Relaxed crystal structures

Ca2YO3 (I4/mmm), relaxed in r2SCAN+rVV10:
{"group": "I4/mmm", "cell": {"a": 3.373, "c": 14.319}, "sites": [["Y", "2a", 0, 0, 0], ["O", "2b", 0, 0, 0.5], ["Ca", "4e", 0, 0, 0.3318], ["O", "4e", 0, 0, 0.1643]]}

Y2ON (I41/amd), relaxed in r2SCAN+rVV10:
{"group": "I4_1/amd", "origin": 2, "cell": {"a": 4.826, "c": 9.669}, "sites": [["N", "4a", 0, 0.75, 0.125], ["O", "4b", 0, 0.25, 0.375], ["Y", "8e", 0, 0.25, 0.1205]]}

Cs5Y4O8 (R-3m), relaxed in r2SCAN+rVV10:
{"group": "R-3m", "cell": {"a": 6.884, "c": 34.86}, "sites": [["Y", "3a", 0, 0, 0], ["Y", "9e", 0.5, 0, 0], ["O", "6c", 0, 0, 0.364], ["O", "18h", 0.8347, 0.1653, 0.0337], ["Cs", "3b", 0, 0, 0.5], ["Cs", "6c", 0, 0, 0.0926], ["Cs", "6c", 0, 0, 0.2435]]}

LaY2O4 (R-3m), relaxed in r2SCAN+rVV10:
{"group": "R-3m", "cell": {"a": 3.624, "c": 26.826}, "sites": [["La", "3a", 0, 0, 0], ["Y", "6c", 0, 0, 0.2219], ["O", "6c", 0, 0, 0.1348], ["O", "6c", 0, 0, 0.3906]]}

YO (P4/nmm), relaxed in r2SCAN+rVV10:
{"group": "P4/nmm", "origin": 2, "cell": {"a": 3.912, "c": 5.503}, "sites": [["O", "2a", 0.75, 0.25, 0], ["Y", "2c", 0.25, 0.25, 0.1926]]}

RbY10O10 (I4/mmm), relaxed in r2SCAN+rVV10:
{"group": "I4/mmm", "cell": {"a": 3.924, "c": 63.653}, "sites": [["Rb", "2a", 0, 0, 0], ["Y", "4e", 0, 0, 0.438], ["Y", "4e", 0, 0, 0.095], ["Y", "4e", 0, 0, 0.3529], ["Y", "4e", 0, 0, 0.1802], ["Y", "4e", 0, 0, 0.2666], ["O", "8g", 0, 0.5, 0.0777], ["O", "8g", 0, 0.5, 0.1637], ["O", "4d", 0, 0.5, 0.25]]}

CsY10O10 (I4/mmm), relaxed in r2SCAN+rVV10:
{"group": "I4/mmm", "cell": {"a": 3.927, "c": 64.399}, "sites": [["Cs", "2a", 0, 0, 0], ["Y", "4e", 0, 0, 0.4358], ["Y", "4e", 0, 0, 0.0968], ["Y", "4e", 0, 0, 0.3517], ["Y", "4e", 0, 0, 0.1811], ["Y", "4e", 0, 0, 0.2663], ["O", "8g", 0, 0.5, 0.0797], ["O", "8g", 0, 0.5, 0.1648], ["O", "4d", 0, 0.5, 0.25]]}

KY6O6 (I4/mmm), relaxed in r2SCAN+rVV10:
{"group": "I4/mmm", "cell": {"a": 3.927, "c": 40.925}, "sites": [["K", "2a", 0, 0, 0], ["Y", "4e", 0, 0, 0.4082], ["Y", "4e", 0, 0, 0.1431], ["Y", "4e", 0, 0, 0.2757], ["O", "8g", 0, 0.5, 0.1163], ["O", "4d", 0, 0.5, 0.25]]}

CsY10O10 (P4/nmm), relaxed in r2SCAN+rVV10:
{"group": "P4/nmm", "origin": 2, "cell": {"a": 3.924, "c": 64.155}, "sites": [["Cs", "2c", 0.25, 0.25, 0.0381], ["Y", "2c", 0.25, 0.25, 0.9005], ["Y", "2c", 0.25, 0.25, 0.8158], ["Y", "2c", 0.25, 0.25, 0.7303], ["Y", "2c", 0.25, 0.25, 0.6448], ["Y", "2c", 0.25, 0.25, 0.5592], ["Y", "2c", 0.25, 0.25, 0.1323], ["Y", "2c", 0.25, 0.25, 0.2171], ["Y", "2c", 0.25, 0.25, 0.3026], ["Y", "2c", 0.25, 0.25, 0.3881], ["Y", "2c", 0.25, 0.25, 0.4737], ["O", "4f", 0.75, 0.25, 0.1153], ["O", "4f", 0.75, 0.25, 0.2006], ["O", "4f", 0.75, 0.25, 0.2862], ["O", "4f", 0.75, 0.25, 0.3717], ["O", "4f", 0.75, 0.25, 0.4572]]}

CsY10O10 (I4/mmm), relaxed in r2SCAN+rVV10:
{"group": "I4/mmm", "cell": {"a": 3.922, "c": 192.663}, "sites": [["Cs", "2a", 0, 0, 0], ["Cs", "4e", 0, 0, 0.4751], ["Y", "4e", 0, 0, 0.0454], ["Y", "4e", 0, 0, 0.0736], ["Y", "4e", 0, 0, 0.1021], ["Y", "4e", 0, 0, 0.1306], ["Y", "4e", 0, 0, 0.1591], ["Y", "4e", 0, 0, 0.1875], ["Y", "4e", 0, 0, 0.216], ["Y", "4e", 0, 0, 0.2445], ["Y", "4e", 0, 0, 0.4437], ["Y", "4e", 0, 0, 0.4154], ["Y", "4e", 0, 0, 0.3869], ["Y", "4e", 0, 0, 0.3585], ["Y", "4e", 0, 0, 0.33], ["Y", "4e", 0, 0, 0.3015], ["Y", "4e", 0, 0, 0.273], ["O", "8g", 0, 0.5, 0.0506], ["O", "8g", 0, 0.5, 0.0791], ["O", "8g", 0, 0.5, 0.1076], ["O", "8g", 0, 0.5, 0.1361], ["O", "8g", 0, 0.5, 0.1645], ["O", "8g", 0, 0.5, 0.193], ["O", "8g", 0, 0.5, 0.2215], ["O", "4d", 0, 0.5, 0.25]]}
